Relaxed structures: Pm-3m HoMg(100) on Fm-3m TaN(100)

9 cells of HoMg(100) on 13 of TaN(100), with [001] along [015]; the film is strained by −0.9% and −0.9% in the plane and +1.2% along its normal. The learned potential PET-MAD placed the film on the substrate, for up to three pairs of terminations. DFT then relaxed up to 6 Å on each side of the interface, with the rest of the substrate held and the rest of the film rigid, and the same atoms of each slab alone.

The interface (36 Ho, 36 Mg, 78 N and 78 Ta atoms), relaxed in r2SCAN+rVV10:
228
Lattice="-9.3095 -6.2063 0 6.2063 -9.3095 0 0 0 40.96" pbc="T T F"
N -3.381 -12.513 6.622
N -0.277 -12.513 6.622
N -6.484 -9.41 6.622
N -3.381 -9.41 6.622
N -0.277 -9.41 6.622
N 2.826 -9.41 6.622
N 5.929 -9.41 6.622
N -6.484 -6.307 6.622
N -3.381 -6.307 6.622
N -0.277 -6.307 6.622
N 2.826 -6.307 6.622
N -3.381 -3.204 6.622
N -0.277 -3.204 6.622
Ta -1.831 -14.068 6.984
Ta -4.934 -10.965 6.984
Ta -1.831 -10.965 6.984
Ta 1.273 -10.965 6.984
Ta -8.037 -7.862 6.984
Ta -4.934 -7.862 6.984
Ta -1.831 -7.862 6.984
Ta 1.272 -7.862 6.984
Ta 4.376 -7.862 6.984
Ta -4.934 -4.759 6.984
Ta -1.831 -4.759 6.984
Ta 1.272 -4.759 6.984
Ta -1.831 -1.655 6.984
Ta -3.341 -12.491 8.909
Ta -0.238 -12.491 8.909
Ta -6.444 -9.388 8.909
Ta -3.341 -9.388 8.909
Ta -0.238 -9.388 8.909
Ta 2.865 -9.388 8.909
Ta 5.969 -9.388 8.909
Ta -6.444 -6.285 8.909
Ta -3.341 -6.285 8.909
Ta -0.238 -6.285 8.909
Ta 2.865 -6.285 8.909
Ta -3.341 -3.182 8.909
Ta -0.238 -3.182 8.909
N -1.789 -14.04 9.16
N -4.892 -10.936 9.16
N -1.789 -10.936 9.16
N 1.314 -10.936 9.16
N -7.995 -7.833 9.16
N -4.892 -7.833 9.16
N -1.789 -7.833 9.16
N 1.314 -7.833 9.16
N 4.418 -7.833 9.16
N -4.892 -4.73 9.16
N -1.789 -4.73 9.16
N 1.314 -4.73 9.16
N -1.789 -1.627 9.16
N -3.404 -12.505 11.164
N -0.301 -12.505 11.164
N -6.507 -9.402 11.164
N -3.404 -9.402 11.164
N -0.301 -9.402 11.164
N 2.802 -9.402 11.164
N 5.905 -9.402 11.164
N -6.507 -6.299 11.164
N -3.404 -6.299 11.164
N -0.301 -6.299 11.164
N 2.802 -6.299 11.164
N -3.404 -3.196 11.164
N -0.301 -3.196 11.164
Ta -1.844 -14.054 11.375
Ta -4.947 -10.951 11.375
Ta -1.844 -10.951 11.375
Ta 1.259 -10.951 11.375
Ta -8.05 -7.848 11.375
Ta -4.947 -7.848 11.375
Ta -1.844 -7.848 11.375
Ta 1.259 -7.848 11.375
Ta 4.362 -7.848 11.375
Ta -4.947 -4.745 11.375
Ta -1.844 -4.745 11.375
Ta 1.259 -4.745 11.375
Ta -1.844 -1.641 11.375
Ta -3.154 -15.315 13.338
Ta -0.061 -12.217 13.336
Ta -3.143 -9.128 13.338
Ta -3.15 -6.043 13.347
Ta 3.061 -6.016 13.336
Ta -3.16 -2.908 13.348
Ta -0.04 -2.913 13.346
Ta -3.144 -12.226 13.353
Ta -6.259 -9.107 13.351
Ta -0.038 -9.134 13.355
Ta 3.052 -9.117 13.353
Ta -6.242 -6.029 13.351
Ta -0.045 -6.023 13.355
N -1.595 -7.581 13.618
N -4.703 -4.473 13.598
N -1.613 -4.476 13.63
N 1.5 -4.466 13.621
N -1.6 -1.37 13.604
N -1.598 -13.794 13.663
N -4.711 -10.677 13.651
N -1.606 -10.677 13.67
N 1.496 -10.686 13.666
N -7.82 -7.566 13.666
N -4.699 -7.592 13.672
N 1.5 -7.575 13.662
N 4.602 -7.571 13.652
N -0.136 -12.322 15.609
N -3.148 -9.238 15.611
N 2.998 -9.216 15.629
N 6.054 -9.134 15.621
N -6.267 -6.08 15.644
N -0.101 -6.136 15.648
N 3.059 -6.03 15.615
N -3.22 -12.301 15.668
N -6.336 -9.19 15.661
N -0.098 -9.162 15.655
N -3.24 -6.067 15.652
N -0.039 -2.95 15.659
N -3.219 -2.937 15.662
Ta -1.705 -7.678 15.824
Ta 1.46 -4.605 15.824
Ta -4.82 -4.498 15.798
Ta -1.638 -4.514 15.821
Ta -1.632 -1.406 15.822
Ta -1.681 -13.875 15.883
Ta -1.624 -10.793 15.897
Ta 1.416 -10.758 15.887
Ta -4.717 -10.691 15.885
Ta -4.719 -7.683 15.88
Ta -7.882 -7.587 15.883
Ta 1.496 -7.61 15.882
Ta 4.484 -7.623 15.874
Ta -3.026 -15.412 17.888
Ta -3.156 -12.266 17.917
Ta -0.055 -12.104 17.89
Ta 0.012 -9.17 17.885
Ta 2.895 -9.157 17.879
Ta -3.358 -9.117 17.898
Ta -6.289 -9.043 17.895
Ta -6.329 -6.199 17.898
Ta 2.939 -6.197 17.875
Ta -3.024 -5.922 17.867
Ta -0.245 -5.92 17.895
N -4.745 -4.511 17.913
Ta -3.017 -3.125 17.894
Ta -0.229 -3.131 17.885
N 4.606 -7.721 18.033
N -1.637 -7.633 18
N 1.494 -4.496 18.005
N -1.631 -1.387 17.968
N -1.495 -13.783 18.059
N -4.866 -10.761 18.057
N 1.6 -10.82 18.109
N -1.686 -10.574 18.075
N -7.957 -7.755 18.125
N -4.649 -7.472 18.111
N 1.327 -7.515 18.126
N -1.637 -4.527 18.715
Ho -1.136 -13.687 20.331
Ho -5.238 -10.85 20.321
Ho -1.781 -10.212 20.337
Ho 4.693 -8.084 20.303
Ho 1.845 -10.841 20.412
Ho -7.991 -8.009 20.438
Ho 1.074 -7.488 20.431
Ho -4.622 -7.225 20.422
Ho -1.628 -4.511 20.876
Mg -2.027 -7.317 22.505
Mg 1.177 -4.903 22.511
Mg -4.446 -4.12 22.495
Mg -1.263 -1.693 22.508
Mg -3.193 -12.272 22.643
Mg -0.009 -10.078 22.895
Mg -5.378 -9.096 22.898
Mg 2.951 -8.258 22.894
Mg -7.208 -6.135 22.903
Ho -1.635 -4.508 24.516
Ho -0.615 -12.752 24.628
Ho 2.529 -10.812 24.643
Ho -2.703 -9.696 24.63
Ho 5.637 -8.637 24.635
Ho 0.402 -7.518 24.638
Ho -4.644 -6.546 24.634
Ho 3.548 -5.58 24.631
Ho 1.367 -2.475 24.635
Mg -3.189 -12.269 26.462
Mg -0.086 -10.2 26.462
Mg -5.257 -9.166 26.462
Mg 3.018 -8.131 26.462
Mg -2.154 -7.097 26.462
Mg -7.326 -6.062 26.462
Mg 0.949 -5.028 26.462
Mg -4.223 -3.994 26.462
Mg -1.12 -1.925 26.462
Ho -0.603 -12.786 28.367
Ho 2.5 -10.717 28.367
Ho -2.672 -9.683 28.367
Ho 5.604 -8.648 28.367
Ho 0.432 -7.614 28.367
Ho -4.74 -6.58 28.367
Ho 3.535 -5.545 28.367
Ho -1.637 -4.511 28.367
Ho 1.466 -2.442 28.367
Mg -3.186 -12.269 30.283
Mg -0.083 -10.201 30.283
Mg -5.255 -9.166 30.283
Mg 3.02 -8.132 30.283
Mg -2.152 -7.097 30.283
Mg -7.324 -6.063 30.283
Mg 0.951 -5.029 30.283
Mg -4.221 -3.994 30.283
Mg -1.118 -1.925 30.283
Ho -0.602 -12.788 32.232
Ho 2.502 -10.719 32.232
Ho -2.67 -9.685 32.232
Ho 5.605 -8.65 32.232
Ho 0.433 -7.616 32.232
Ho -4.739 -6.582 32.232
Ho 3.536 -5.547 32.232
Ho -1.636 -4.513 32.232
Ho 1.467 -2.444 32.232
Mg -3.185 -12.271 34.229
Mg -0.082 -10.202 34.229
Mg -5.254 -9.167 34.229
Mg 3.021 -8.133 34.229
Mg -2.151 -7.099 34.229
Mg -7.323 -6.064 34.229
Mg 0.952 -5.03 34.229
Mg -4.219 -3.996 34.229
Mg -1.116 -1.927 34.229

The slab of Fm-3m TaN(100) alone (78 N and 78 Ta atoms), relaxed in r2SCAN+rVV10:
156
Lattice="-9.3095 -6.2063 0 6.2063 -9.3095 0 0 0 25.6" pbc="T T F"
N -3.381 -12.513 7.03
N -0.277 -12.513 7.03
N -6.484 -9.41 7.03
N -3.381 -9.41 7.03
N -0.277 -9.41 7.03
N 2.826 -9.41 7.03
N 5.929 -9.41 7.03
N -6.484 -6.307 7.03
N -3.381 -6.307 7.03
N -0.277 -6.307 7.03
N 2.826 -6.307 7.03
N -3.381 -3.204 7.03
N -0.277 -3.204 7.03
Ta -1.831 -14.068 7.391
Ta -4.934 -10.965 7.391
Ta -1.831 -10.965 7.391
Ta 1.273 -10.965 7.391
Ta -8.037 -7.862 7.391
Ta -4.934 -7.862 7.391
Ta -1.831 -7.862 7.391
Ta 1.272 -7.862 7.391
Ta 4.376 -7.862 7.391
Ta -4.934 -4.759 7.391
Ta -1.831 -4.759 7.391
Ta 1.272 -4.759 7.391
Ta -1.831 -1.655 7.391
Ta -3.341 -12.491 9.316
Ta -0.238 -12.491 9.316
Ta -6.444 -9.388 9.316
Ta -3.341 -9.388 9.316
Ta -0.238 -9.388 9.316
Ta 2.865 -9.388 9.316
Ta 5.969 -9.388 9.316
Ta -6.444 -6.285 9.316
Ta -3.341 -6.285 9.316
Ta -0.238 -6.285 9.316
Ta 2.865 -6.285 9.316
Ta -3.341 -3.182 9.316
Ta -0.238 -3.182 9.316
N -1.789 -14.04 9.568
N -4.892 -10.936 9.568
N -1.789 -10.936 9.568
N 1.314 -10.936 9.568
N -7.995 -7.833 9.568
N -4.892 -7.833 9.568
N -1.789 -7.833 9.568
N 1.314 -7.833 9.568
N 4.418 -7.833 9.568
N -4.892 -4.73 9.568
N -1.789 -4.73 9.568
N 1.314 -4.73 9.568
N -1.789 -1.627 9.568
N -3.404 -12.505 11.571
N -0.301 -12.505 11.571
N -6.507 -9.402 11.571
N -3.404 -9.402 11.571
N -0.301 -9.402 11.571
N 2.802 -9.402 11.571
N 5.905 -9.402 11.571
N -6.507 -6.299 11.571
N -3.404 -6.299 11.571
N -0.301 -6.299 11.571
N 2.802 -6.299 11.571
N -3.404 -3.196 11.571
N -0.301 -3.196 11.571
Ta -1.844 -14.054 11.782
Ta -4.947 -10.951 11.782
Ta -1.844 -10.951 11.782
Ta 1.259 -10.951 11.782
Ta -8.05 -7.848 11.782
Ta -4.947 -7.848 11.782
Ta -1.844 -7.848 11.782
Ta 1.259 -7.848 11.782
Ta 4.362 -7.848 11.782
Ta -4.947 -4.745 11.782
Ta -1.844 -4.745 11.782
Ta 1.259 -4.745 11.782
Ta -1.844 -1.641 11.782
Ta -3.066 -15.426 13.745
Ta -3.071 -12.318 13.745
Ta 0.031 -12.321 13.746
Ta -6.171 -9.22 13.747
Ta -3.073 -9.215 13.745
Ta 0.033 -9.217 13.745
Ta 3.132 -9.212 13.746
Ta -6.178 -6.115 13.746
Ta -3.07 -6.111 13.745
Ta 0.028 -6.108 13.746
Ta 3.137 -6.117 13.746
Ta -3.073 -3.003 13.745
Ta 0.03 -3.01 13.745
N -4.637 -4.564 14.05
N -1.534 -13.873 14.056
N -4.636 -10.772 14.055
N -1.534 -10.769 14.055
N 1.568 -10.769 14.053
N -7.739 -7.672 14.056
N -4.637 -7.665 14.053
N -1.534 -7.667 14.053
N 1.566 -7.664 14.053
N 4.675 -7.669 14.054
N -1.537 -4.56 14.055
N 1.57 -4.564 14.053
N -1.534 -1.457 14.054
N -3.176 -12.382 16.018
N -0.075 -12.383 16.015
N -6.28 -9.278 16.02
N -3.181 -9.278 16.016
N -0.077 -9.277 16.017
N 3.027 -9.279 16.016
N 6.13 -9.277 16.018
N -6.284 -6.178 16.015
N -3.177 -6.172 16.014
N -0.077 -6.176 16.017
N 3.027 -6.174 16.014
N -3.183 -3.07 16.017
N -0.076 -3.073 16.015
Ta -1.615 -13.928 16.244
Ta -4.721 -10.824 16.243
Ta -1.619 -10.822 16.243
Ta 1.48 -10.825 16.243
Ta -7.83 -7.724 16.245
Ta -4.721 -7.714 16.242
Ta -1.623 -7.721 16.242
Ta 1.487 -7.722 16.243
Ta 4.586 -7.716 16.242
Ta -4.72 -4.62 16.239
Ta -1.62 -4.612 16.243
Ta 1.485 -4.62 16.242
Ta -1.62 -1.512 16.242
Ta -2.989 -15.36 18.173
Ta -2.998 -12.263 18.173
Ta 0.097 -12.25 18.17
Ta -6.096 -9.151 18.172
Ta -2.995 -9.162 18.171
Ta 0.113 -9.152 18.172
Ta 3.214 -9.154 18.171
Ta -2.991 -6.061 18.17
Ta 3.206 -6.052 18.171
Ta -6.107 -6.048 18.17
Ta 0.103 -6.046 18.171
Ta -2.995 -2.957 18.171
Ta 0.106 -2.945 18.172
N -1.461 -13.825 18.576
N -4.568 -10.724 18.569
N -1.463 -10.721 18.573
N 1.642 -10.724 18.564
N -7.667 -7.619 18.571
N -4.565 -7.621 18.569
N -1.46 -7.621 18.567
N 1.641 -7.619 18.57
N 4.745 -7.62 18.569
N -4.569 -4.516 18.557
N -1.464 -4.52 18.573
N 1.641 -4.514 18.567
N -1.463 -1.414 18.568

The strained slab of Pm-3m HoMg(100) alone (36 Ho and 36 Mg atoms), relaxed in r2SCAN+rVV10:
72
Lattice="-9.3095 -6.2063 0 6.2063 -9.3095 0 0 0 26.88" pbc="T T F"
Ho -0.767 -12.992 6.87
Ho 2.336 -10.923 6.87
Ho -2.836 -9.889 6.87
Ho 5.439 -8.854 6.87
Ho 0.267 -7.82 6.87
Ho -4.905 -6.785 6.87
Ho 3.37 -5.751 6.87
Ho -1.801 -4.717 6.87
Ho 1.302 -2.648 6.87
Mg -3.353 -12.475 8.679
Mg -0.25 -10.406 8.679
Mg -5.422 -9.371 8.679
Mg 2.853 -8.337 8.679
Mg -2.319 -7.303 8.679
Mg -7.491 -6.268 8.679
Mg 0.784 -5.234 8.679
Mg -4.387 -4.2 8.679
Mg -1.284 -2.131 8.679
Ho -0.767 -12.992 10.538
Ho 2.336 -10.923 10.538
Ho -2.836 -9.889 10.538
Ho 5.439 -8.854 10.538
Ho 0.267 -7.82 10.538
Ho -4.905 -6.785 10.538
Ho 3.37 -5.751 10.538
Ho -1.802 -4.717 10.538
Ho 1.301 -2.648 10.538
Mg -3.353 -12.475 12.437
Mg -0.25 -10.406 12.437
Mg -5.422 -9.371 12.437
Mg 2.853 -8.337 12.437
Mg -2.319 -7.303 12.437
Mg -7.491 -6.268 12.437
Mg 0.784 -5.234 12.437
Mg -4.388 -4.2 12.437
Mg -1.285 -2.131 12.437
Ho -0.767 -12.992 14.342
Ho 2.336 -10.923 14.342
Ho -2.836 -9.889 14.342
Ho 5.439 -8.854 14.342
Ho 0.267 -7.82 14.342
Ho -4.905 -6.786 14.342
Ho 3.37 -5.751 14.342
Ho -1.802 -4.717 14.342
Ho 1.301 -2.648 14.342
Mg -3.351 -12.475 16.258
Mg -0.248 -10.406 16.258
Mg -5.42 -9.372 16.258
Mg 2.855 -8.338 16.258
Mg -2.317 -7.303 16.258
Mg -7.488 -6.269 16.258
Mg 0.787 -5.234 16.258
Mg -4.385 -4.2 16.258
Mg -1.282 -2.131 16.258
Ho -0.766 -12.994 18.207
Ho 2.337 -10.925 18.207
Ho -2.835 -9.891 18.207
Ho 5.44 -8.856 18.207
Ho 0.268 -7.822 18.207
Ho -4.904 -6.788 18.207
Ho 3.371 -5.753 18.207
Ho -1.801 -4.719 18.207
Ho 1.302 -2.65 18.207
Mg -3.35 -12.477 20.204
Mg -0.247 -10.408 20.204
Mg -5.418 -9.373 20.204
Mg 2.857 -8.339 20.204
Mg -2.315 -7.304 20.204
Mg -7.487 -6.27 20.204
Mg 0.788 -5.236 20.204
Mg -4.384 -4.201 20.204
Mg -1.281 -2.133 20.204

The interface (36 Ho, 36 Mg, 78 N and 78 Ta atoms), relaxed in r2SCAN+rVV10:
228
Lattice="-9.3095 -6.2063 0 6.2063 -9.3095 0 0 0 40.32" pbc="T T F"
N -3.381 -12.513 6.69
N -0.277 -12.513 6.69
N -6.484 -9.41 6.69
N -3.381 -9.41 6.69
N -0.277 -9.41 6.69
N 2.826 -9.41 6.69
N 5.929 -9.41 6.69
N -6.484 -6.307 6.69
N -3.381 -6.307 6.69
N -0.277 -6.307 6.69
N 2.826 -6.307 6.69
N -3.381 -3.204 6.69
N -0.277 -3.204 6.69
Ta -1.831 -14.068 7.051
Ta -4.934 -10.965 7.051
Ta -1.831 -10.965 7.051
Ta 1.273 -10.965 7.051
Ta -8.037 -7.862 7.051
Ta -4.934 -7.862 7.051
Ta -1.831 -7.862 7.051
Ta 1.272 -7.862 7.051
Ta 4.376 -7.862 7.051
Ta -4.934 -4.759 7.051
Ta -1.831 -4.759 7.051
Ta 1.272 -4.759 7.051
Ta -1.831 -1.655 7.051
Ta -3.341 -12.491 8.976
Ta -0.238 -12.491 8.976
Ta -6.444 -9.388 8.976
Ta -3.341 -9.388 8.976
Ta -0.238 -9.388 8.976
Ta 2.865 -9.388 8.976
Ta 5.969 -9.388 8.976
Ta -6.444 -6.285 8.976
Ta -3.341 -6.285 8.976
Ta -0.238 -6.285 8.976
Ta 2.865 -6.285 8.976
Ta -3.341 -3.182 8.976
Ta -0.238 -3.182 8.976
N -1.789 -14.04 9.227
N -4.892 -10.936 9.227
N -1.789 -10.936 9.227
N 1.314 -10.936 9.227
N -7.995 -7.833 9.227
N -4.892 -7.833 9.227
N -1.789 -7.833 9.227
N 1.314 -7.833 9.227
N 4.418 -7.833 9.227
N -4.892 -4.73 9.227
N -1.789 -4.73 9.227
N 1.314 -4.73 9.227
N -1.789 -1.627 9.227
N -3.404 -12.505 11.231
N -0.301 -12.505 11.231
N -6.507 -9.402 11.231
N -3.404 -9.402 11.231
N -0.301 -9.402 11.231
N 2.802 -9.402 11.231
N 5.905 -9.402 11.231
N -6.507 -6.299 11.231
N -3.404 -6.299 11.231
N -0.301 -6.299 11.231
N 2.802 -6.299 11.231
N -3.404 -3.196 11.231
N -0.301 -3.196 11.231
Ta -1.844 -14.054 11.442
Ta -4.947 -10.951 11.442
Ta -1.844 -10.951 11.442
Ta 1.259 -10.951 11.442
Ta -8.05 -7.848 11.442
Ta -4.947 -7.848 11.442
Ta -1.844 -7.848 11.442
Ta 1.259 -7.848 11.442
Ta 4.362 -7.848 11.442
Ta -4.947 -4.745 11.442
Ta -1.844 -4.745 11.442
Ta 1.259 -4.745 11.442
Ta -1.844 -1.641 11.442
Ta -3.15 -15.321 13.405
Ta -0.042 -12.255 13.437
Ta -3.14 -12.238 13.424
Ta -6.247 -9.11 13.418
Ta -3.175 -9.114 13.429
Ta -0.06 -9.127 13.423
Ta 3.04 -9.141 13.426
Ta -6.252 -6.015 13.427
Ta -3.169 -6.035 13.389
Ta -0.074 -6.023 13.432
Ta 3.033 -6.006 13.395
Ta -3.18 -2.912 13.437
Ta -0.062 -2.924 13.424
N -4.708 -10.687 13.698
N -1.614 -10.681 13.667
N -7.818 -7.573 13.68
N -1.618 -7.586 13.712
N 1.488 -7.577 13.677
N 4.588 -7.574 13.668
N -1.629 -4.465 13.711
N 1.49 -4.457 13.682
N -1.601 -1.372 13.693
N -1.613 -13.793 13.768
N 1.464 -10.688 13.77
N -4.729 -7.587 13.784
N -4.711 -4.482 13.756
N -3.211 -6.037 15.458
N 2.937 -6.203 15.618
N -3.172 -12.211 15.71
N -3.178 -9.231 15.747
N 3.043 -9.179 15.73
N 6.014 -9.154 15.677
N -6.308 -9.104 15.716
N -0.218 -9.102 15.674
N -0.033 -6.083 15.699
N -0.03 -3.027 15.71
N -3.223 -2.917 15.747
N -0.081 -12.366 15.755
N -6.31 -6.062 15.752
Ta -4.869 -10.782 15.891
Ta -1.524 -10.748 15.861
Ta 1.389 -7.76 15.864
Ta -7.931 -7.569 15.882
Ta 4.548 -7.549 15.879
Ta -1.704 -4.577 15.909
Ta 1.588 -4.583 15.869
Ta -1.608 -1.494 15.9
Ta -1.689 -13.898 15.993
Ta 1.38 -10.693 15.98
Ta -4.69 -7.558 15.98
Ta -1.769 -7.505 15.981
Ta -4.662 -4.585 16.044
Ta -3.092 -15.239 17.941
Ta -3.084 -12.406 17.939
N -1.659 -10.677 17.939
Ta 2.981 -9.309 17.944
Ta -6.169 -8.97 17.926
Ta -3.307 -9.013 17.945
N 1.472 -7.525 17.943
Ta -0.287 -6.019 17.927
Ta 3.098 -6.005 17.865
Ta -0.244 -3.172 17.92
N -4.651 -10.691 18.029
Ta 0.098 -9.291 17.952
N 4.504 -7.672 18.023
N -7.905 -7.648 17.99
N 1.488 -4.485 17.98
N -1.568 -1.421 18.046
Ta 0.057 -12.232 18.055
N -1.558 -7.751 18.132
Ta -6.148 -6.053 18.054
Ta -3.049 -3.193 18.052
N -1.453 -13.816 18.265
N 1.64 -10.875 18.289
Ta -3.166 -6.08 18.271
N -4.698 -4.523 18.355
N -4.695 -7.562 18.634
N -1.599 -4.6 18.841
Mg 1.452 -7.478 20.045
Mg -4.632 -10.832 20.118
Mg -1.444 -10.701 20.068
Mg 4.457 -7.69 20.118
Mg -7.91 -7.487 20.09
Mg 1.653 -4.435 20.073
Mg -1.733 -7.825 20.239
Mg -1.515 -1.624 20.16
Mg -4.694 -4.465 20.494
Ho -1.581 -13.704 20.716
Ho 1.657 -10.664 20.764
Ho -4.902 -7.588 21.011
Ho -1.573 -4.779 21.106
Ho 5.366 -9.259 22.549
Ho 3.054 -6.048 22.479
Ho -2.993 -10.139 22.573
Ho -0.029 -8.289 22.614
Ho 1.004 -2.871 22.6
Mg -0.252 -11.345 23.557
Mg -7.191 -6.302 23.624
Mg -2.763 -7.206 23.747
Mg -4.562 -4.547 23.657
Mg -1.984 -2.615 23.739
Mg 2.641 -8.816 24.032
Mg -3.49 -12.819 24.056
Mg -5.622 -9.564 24.088
Mg 0.377 -5.535 24.083
Ho -1.018 -13.31 25.948
Ho 2.085 -11.241 25.948
Ho -3.087 -10.207 25.948
Ho 5.189 -9.172 25.948
Ho 0.017 -8.138 25.948
Ho -5.155 -7.104 25.948
Ho 3.12 -6.069 25.948
Ho -2.052 -5.035 25.948
Ho 1.051 -2.966 25.948
Mg -3.604 -12.793 27.853
Mg -0.501 -10.724 27.853
Mg -5.673 -9.69 27.853
Mg 2.603 -8.655 27.853
Mg -2.569 -7.621 27.853
Mg -7.741 -6.587 27.853
Mg 0.534 -5.552 27.853
Mg -4.638 -4.518 27.853
Mg -1.535 -2.449 27.853
Ho -1.02 -13.31 29.792
Ho 2.083 -11.242 29.792
Ho -3.089 -10.207 29.792
Ho 5.186 -9.173 29.792
Ho 0.014 -8.139 29.792
Ho -5.158 -7.104 29.792
Ho 3.117 -6.07 29.792
Ho -2.055 -5.035 29.792
Ho 1.048 -2.967 29.792
Mg -3.602 -12.791 31.73
Mg -0.498 -10.722 31.73
Mg -5.67 -9.688 31.73
Mg 2.605 -8.653 31.73
Mg -2.567 -7.619 31.73
Mg -7.739 -6.585 31.73
Mg 0.536 -5.55 31.73
Mg -4.636 -4.516 31.73
Mg -1.533 -2.447 31.73
Ho -1.016 -13.311 33.612
Ho 2.087 -11.243 33.612
Ho -3.084 -10.208 33.612
Ho 5.191 -9.174 33.612
Ho 0.019 -8.139 33.612
Ho -5.153 -7.105 33.612
Ho 3.122 -6.071 33.612
Ho -2.05 -5.036 33.612
Ho 1.053 -2.967 33.612

The strained slab of Pm-3m HoMg(100) alone (36 Ho and 36 Mg atoms), relaxed in r2SCAN+rVV10:
72
Lattice="-9.3095 -6.2063 0 6.2063 -9.3095 0 0 0 26.88" pbc="T T F"
Mg -3.877 -12.967 6.7
Mg -0.77 -10.892 6.699
Mg -5.943 -9.859 6.697
Mg 2.332 -8.825 6.702
Mg -2.839 -7.789 6.699
Mg -8.017 -6.755 6.7
Mg 0.261 -5.726 6.699
Mg -4.909 -4.686 6.699
Mg -1.807 -2.615 6.701
Ho -1.29 -13.478 8.731
Ho 1.812 -11.411 8.733
Ho -3.359 -10.376 8.73
Ho 4.917 -9.341 8.735
Ho -0.256 -8.308 8.733
Ho -5.427 -7.274 8.729
Ho 2.848 -6.237 8.732
Ho -2.324 -5.204 8.732
Ho 0.78 -3.137 8.731
Mg -3.876 -12.961 10.653
Mg -0.774 -10.893 10.653
Mg -5.944 -9.858 10.652
Mg 2.329 -8.823 10.653
Mg -2.843 -7.79 10.652
Mg -8.013 -6.755 10.652
Mg 0.261 -5.721 10.653
Mg -4.911 -4.688 10.652
Mg -1.807 -2.618 10.653
Ho -1.291 -13.479 12.548
Ho 1.812 -11.41 12.548
Ho -3.36 -10.375 12.548
Ho 4.915 -9.341 12.548
Ho -0.257 -8.307 12.548
Ho -5.429 -7.272 12.548
Ho 2.846 -6.238 12.548
Ho -2.326 -5.203 12.548
Ho 0.777 -3.135 12.548
Mg -3.877 -12.961 14.453
Mg -0.774 -10.893 14.453
Mg -5.946 -9.858 14.453
Mg 2.329 -8.824 14.453
Mg -2.843 -7.789 14.453
Mg -8.015 -6.755 14.453
Mg 0.26 -5.721 14.453
Mg -4.912 -4.686 14.453
Mg -1.809 -2.617 14.453
Ho -1.294 -13.479 16.392
Ho 1.809 -11.41 16.392
Ho -3.363 -10.376 16.392
Ho 4.912 -9.341 16.392
Ho -0.259 -8.307 16.392
Ho -5.431 -7.273 16.392
Ho 2.844 -6.238 16.392
Ho -2.328 -5.204 16.392
Ho 0.775 -3.135 16.392
Mg -3.875 -12.959 18.33
Mg -0.772 -10.891 18.33
Mg -5.944 -9.856 18.33
Mg 2.331 -8.822 18.33
Mg -2.841 -7.787 18.33
Mg -8.013 -6.753 18.33
Mg 0.263 -5.719 18.33
Mg -4.909 -4.684 18.33
Mg -1.806 -2.616 18.33
Ho -1.289 -13.48 20.212
Ho 1.814 -11.411 20.212
Ho -3.358 -10.377 20.212
Ho 4.917 -9.342 20.212
Ho -0.255 -8.308 20.212
Ho -5.427 -7.273 20.212
Ho 2.848 -6.239 20.212
Ho -2.324 -5.205 20.212
Ho 0.78 -3.136 20.212
